Relaxed structures: Pm-3m TaIr3(111) on Fm-3m Cu(111)

3 cells of TaIr3(111) on 13 of Cu(111), with [11-2] along [3-41]; the film is strained by −4.4% and −4.4% in the plane and +1.8% along its normal. The learned potential PET-MAD placed the film on the substrate, for up to three pairs of terminations. DFT then relaxed up to 6 Å on each side of the interface, with the rest of the substrate held and the rest of the film rigid, and the same atoms of each slab alone.

The interface (78 Cu, 54 Ir and 18 Ta atoms), relaxed in r2SCAN+rVV10:
150
Lattice="-2.5239 8.7432 0 -6.3098 -6.5574 0 0 0 38.4" pbc="T T F"
Cu -6.309 -3.648 7.279
Cu -3.785 -3.648 7.279
Cu -7.571 -1.462 7.279
Cu -5.047 -1.462 7.279
Cu -2.523 -1.462 7.279
Cu -6.309 0.724 7.279
Cu -3.785 0.724 7.279
Cu -1.261 0.724 7.279
Cu -7.571 2.909 7.279
Cu -5.047 2.909 7.279
Cu -2.523 2.909 7.279
Cu -3.785 5.095 7.279
Cu -2.523 7.281 7.279
Cu -6.31 -5.106 9.307
Cu -5.048 -2.92 9.307
Cu -6.31 -0.734 9.307
Cu -3.786 -0.734 9.307
Cu -1.262 -0.734 9.307
Cu -7.572 1.452 9.307
Cu -5.048 1.452 9.307
Cu -2.524 1.452 9.307
Cu -6.31 3.638 9.307
Cu -3.786 3.638 9.307
Cu -1.262 3.638 9.307
Cu -5.048 5.823 9.307
Cu -2.524 5.823 9.307
Cu -5.043 -4.369 11.339
Cu -6.305 -2.184 11.339
Cu -3.781 -2.184 11.339
Cu -7.567 0.002 11.339
Cu -5.043 0.002 11.339
Cu -2.519 0.002 11.339
Cu -8.829 2.188 11.339
Cu -6.305 2.188 11.339
Cu -3.781 2.188 11.339
Cu -1.257 2.188 11.339
Cu -5.043 4.374 11.339
Cu -2.519 4.374 11.339
Cu -3.781 6.559 11.339
Cu -6.319 -3.629 13.376
Cu -3.785 -3.634 13.383
Cu -2.519 -1.458 13.383
Cu -7.57 -1.428 13.382
Cu -5.047 -1.444 13.376
Cu -3.797 0.742 13.404
Cu -1.284 0.735 13.389
Cu -6.311 0.762 13.388
Cu -7.591 2.932 13.383
Cu -5.043 2.93 13.406
Cu -2.53 2.919 13.402
Cu -3.775 5.103 13.389
Cu -2.527 7.302 13.396
Cu -6.368 -5.071 15.414
Cu -5.048 -2.893 15.402
Cu -6.273 -0.656 15.408
Cu -3.748 -0.733 15.417
Cu -1.265 -0.715 15.449
Cu -7.584 1.502 15.448
Cu -6.339 3.651 15.425
Cu -1.265 3.71 15.409
Cu -5.017 5.805 15.428
Cu -2.507 5.867 15.447
Cu -5.045 1.495 15.485
Cu -2.542 1.477 15.48
Cu -3.776 3.665 15.485
Cu -5.188 -4.365 17.413
Cu -3.724 -2.284 17.422
Cu -6.259 -2.048 17.405
Cu -4.842 -0.025 17.488
Cu -2.421 0.041 17.542
Cu -7.506 0.052 17.479
Cu -0.033 0.055 17.5
Cu -6.332 2.122 17.547
Cu -1.333 2.414 17.486
Cu -5.178 4.26 17.518
Cu -2.587 4.509 17.533
Cu -3.791 6.565 17.503
Cu -3.781 2.222 17.557
Ir -4.549 -4.258 19.798
Ir -6.479 -2.495 19.836
Ir -3.985 -1.707 19.818
Ir -1.42 -0.985 19.783
Ta -5.881 0.089 19.848
Ir -3.346 0.825 19.797
Ir -7.731 1.898 19.777
Ir -5.199 2.655 19.795
Ir -2.687 3.336 19.787
Ir -2.082 5.911 19.75
Ta -0.78 1.523 19.852
Ta -4.574 5.219 19.857
Ta -2.904 -0.64 21.969
Ta -6.692 3.008 21.962
Ta -1.645 4.462 21.963
Ir -6.056 -3.923 22.101
Ir -3.529 -3.185 22.096
Ir -5.434 -1.369 22.1
Ir -0.376 0.085 22.099
Ir -7.322 0.452 22.087
Ir -4.801 1.185 22.088
Ir -2.269 1.906 22.084
Ir -4.164 3.733 22.093
Ir -3.533 6.288 22.101
Ir -5.632 -5.377 24.356
Ta -5.004 -2.827 24.4
Ir -2.483 -2.093 24.364
Ir -6.903 -1.009 24.357
Ir -4.372 -0.276 24.353
Ir -1.853 0.449 24.358
Ir -6.269 1.55 24.356
Ta -3.742 2.273 24.398
Ir -1.222 3.007 24.355
Ir -5.639 4.092 24.359
Ir -3.11 4.822 24.358
Ta -2.479 7.374 24.401
Ir -4.585 -4.284 26.657
Ir -6.477 -2.464 26.655
Ir -3.952 -1.733 26.655
Ir -1.429 -1.006 26.655
Ta -5.846 0.086 26.656
Ir -3.323 0.816 26.657
Ta -0.798 1.544 26.656
Ir -7.738 1.91 26.655
Ir -5.215 2.636 26.655
Ir -2.69 3.367 26.655
Ta -4.584 5.187 26.656
Ir -2.061 5.916 26.657
Ir -6.055 -3.921 28.919
Ir -3.53 -3.193 28.92
Ir -5.423 -1.371 28.92
Ir -0.376 0.087 28.92
Ir -7.315 0.45 28.92
Ir -4.793 1.179 28.919
Ir -2.268 1.907 28.92
Ir -4.161 3.73 28.92
Ir -3.531 6.279 28.919
Ta -2.899 -0.642 28.998
Ta -6.685 3.001 28.998
Ta -1.637 4.458 28.998
Ir -5.619 -5.385 31.166
Ta -5 -2.832 31.19
Ir -2.481 -2.09 31.17
Ir -6.901 -1.02 31.169
Ir -4.357 -0.284 31.166
Ir -1.853 0.437 31.169
Ir -6.267 1.553 31.17
Ta -3.738 2.268 31.19
Ir -1.219 3.011 31.17
Ir -5.639 4.08 31.169
Ir -3.095 4.816 31.166
Ta -2.476 7.368 31.19

The strained slab of Pm-3m TaIr3(111) alone (54 Ir and 18 Ta atoms), relaxed in r2SCAN+rVV10:
72
Lattice="-2.5239 8.7432 0 -6.3098 -6.5574 0 0 0 25.6" pbc="T T F"
Ir -4.583 -4.296 7.085
Ir -6.5 -2.453 7.088
Ir -3.944 -1.716 7.085
Ir -1.452 -0.995 7.088
Ta -5.851 0.093 7.114
Ir -3.321 0.804 7.085
Ta -0.803 1.55 7.114
Ir -7.73 1.927 7.085
Ir -5.237 2.648 7.088
Ir -2.682 3.384 7.085
Ta -4.589 5.193 7.114
Ir -2.059 5.904 7.085
Ta -2.904 -0.636 9.245
Ta -6.69 3.007 9.245
Ta -1.642 4.464 9.245
Ir -6.055 -3.914 9.367
Ir -3.531 -3.187 9.374
Ir -5.425 -1.367 9.368
Ir -0.377 0.091 9.368
Ir -7.316 0.456 9.374
Ir -4.793 1.186 9.367
Ir -2.269 1.913 9.374
Ir -4.163 3.733 9.368
Ir -3.531 6.286 9.367
Ir -5.63 -5.374 11.631
Ir -2.478 -2.09 11.626
Ir -6.897 -1.006 11.626
Ir -4.368 -0.274 11.631
Ir -1.849 0.451 11.627
Ir -6.264 1.553 11.626
Ir -1.216 3.01 11.626
Ir -5.635 4.094 11.627
Ir -3.106 4.826 11.631
Ta -5.001 -2.823 11.662
Ta -3.739 2.277 11.662
Ta -2.477 7.377 11.662
Ir -4.581 -4.28 13.931
Ir -6.473 -2.46 13.929
Ir -3.949 -1.729 13.929
Ir -1.425 -1.002 13.929
Ta -5.842 0.09 13.93
Ir -3.319 0.82 13.931
Ta -0.794 1.548 13.93
Ir -7.735 1.914 13.929
Ir -5.211 2.64 13.929
Ir -2.687 3.371 13.929
Ta -4.58 5.191 13.93
Ir -2.057 5.92 13.931
Ir -6.051 -3.917 16.193
Ir -3.526 -3.189 16.193
Ir -5.42 -1.367 16.194
Ir -0.372 0.091 16.194
Ir -7.312 0.454 16.193
Ir -4.789 1.183 16.193
Ir -2.264 1.911 16.193
Ir -4.158 3.734 16.194
Ir -3.527 6.283 16.193
Ta -2.895 -0.638 16.272
Ta -6.681 3.005 16.272
Ta -1.633 4.462 16.272
Ir -5.616 -5.381 18.44
Ir -2.477 -2.086 18.443
Ir -6.897 -1.016 18.442
Ir -4.354 -0.281 18.44
Ir -1.849 0.441 18.442
Ir -6.263 1.557 18.443
Ir -1.215 3.014 18.443
Ir -5.635 4.084 18.442
Ir -3.092 4.82 18.44
Ta -4.997 -2.829 18.463
Ta -3.735 2.272 18.463
Ta -2.473 7.372 18.463
